Relaxed structures from a DFT study of these cases:
- an inhibitor layer of (dimethylamino)dimethyl(octyl)silane (bound by SiMe2(nOct)(NMe2) + H* → SiC10H23* + C2H7N) on methylated amorphous SiO2 (a model of SiOCH), with 2.8 Si-CH3 and 1.4 OH per nm²
- a full inhibitor layer of (dimethylamino)dimethyl(octyl)silane (bound by SiMe2(nOct)(NMe2) + H* → SiC10H23* + C2H7N) on methylated amorphous SiO2 (a model of SiOCH), with 2.8 Si-CH3 and 1.4 OH per nm²

They can include metastable forms and reference structures, such as a clean host or a free molecule. Learned potentials proposed many of the starting structures, and made any amorphous part.

A slab (C4H20O56Si29), relaxed in r2SCAN+rVV10 with the first 34 atoms held:
109
Lattice="12.0481 0 0 -0.1842 12.0409 0 0 0 37.5" pbc="T T F"
H 6.495 8.504 6
H 1.397 2.37 6.221
H 5.891 4.253 6.189
H 11.44 11.547 6.235
O 0.269 11.591 6.618
O 0.771 2.226 6.933
O 8.161 3.645 7.092
H 10.633 4.226 7.212
Si 6.606 3.958 7.436
Si 6.571 8.685 7.449
Si 0.771 0.764 7.654
O 7.192 10.182 7.743
H 2.94 4.14 7.884
Si 9.444 3.98 8.027
O 5.941 2.668 8.148
O 7.549 7.546 8.092
O 5.076 8.57 8.086
O 2.237 0.405 8.21
O 6.488 5.182 8.481
O 9.145 0.083 8.704
O 11.695 0.874 8.784
O 9.067 5.368 8.81
O 3.884 10.753 8.875
O 9.703 2.679 8.951
Si 7.654 6.183 8.968
Si 7.948 10.878 9.001
Si 3.326 0.06 9.347
Si 10.2 1.178 9.301
Si 4.285 9.267 9.312
O 8.806 9.659 9.647
O 2.968 8.441 9.835
O 6.863 11.426 10.101
O 5.329 9.28 10.562
O 2.308 11.819 10.685
Si 3.014 4.297 9.331
O 3.009 5.892 9.469
O 4.473 1.164 9.663
Si 5.367 2.515 9.669
O 4.383 3.745 9.99
O 1.801 3.595 10.15
O 7.306 6.465 10.516
Si 2.849 7.024 10.58
O 6.539 2.63 10.806
O 10.324 1.085 10.904
Si 9.201 9.483 11.213
O 1.407 6.793 11.291
O 11.728 3.254 11.548
O 10.679 10.033 11.481
O 4.136 7.032 11.581
Si 1.3 3.314 11.667
O 9.019 7.97 11.72
Si 7.09 11.468 11.715
Si 10.468 2.327 11.933
O 9.042 3.152 11.877
Si 4.968 8.401 11.918
Si 7.576 2.414 12.037
Si 7.675 7.093 11.952
Si 2.009 0.294 12.132
O 7.928 0.848 12.063
O 8.178 10.356 12.097
O 1.971 1.928 12.215
O 0.318 11.832 12.338
O 6.409 7.967 12.517
O 1.688 4.574 12.642
O 5.861 11.263 12.742
Si 1.158 6.12 12.753
Si 11.437 10.604 12.785
O 3.972 9.247 12.866
O 8.003 5.964 13.034
O 0.276 9.352 13.285
O 2.736 11.616 13.264
O 10.763 1.804 13.42
O 11.699 6.124 13.357
O 7.062 2.765 13.534
H 9.205 3.889 13.74
O 1.933 7.169 13.742
O 10.42 11.237 13.899
Si 3.354 10.277 13.957
Si 1.134 8.474 14.347
Si 5.961 11.25 14.409
Si 10.301 0.695 14.507
O 9.165 4.278 14.624
Si 8.499 5.772 14.576
H 7.058 9.122 14.713
H 8.275 10.388 14.719
O 8.758 1.017 14.823
O 6.21 0.734 14.921
Si 7.363 1.872 14.905
Si 11.3 6.475 14.939
O 2.26 9.5 14.881
O 4.53 10.709 14.949
O 9.71 6.805 14.957
C 7.272 10.137 15.051
H 6.228 5.464 15.43
O 0.06 7.85 15.382
C 7.096 6.054 15.725
H 6.811 7.108 15.692
H 11.436 4.158 15.758
O 11.101 0.886 15.9
H 11.959 0.471 16.004
H 0.882 5.065 16.067
C 11.839 5.123 16.062
H 7.247 10.149 16.143
C 7.225 2.775 16.494
H 6.311 3.366 16.541
H 8.079 3.414 16.693
H 7.349 5.813 16.758
H 11.518 5.323 17.086
H 7.166 2.016 17.278
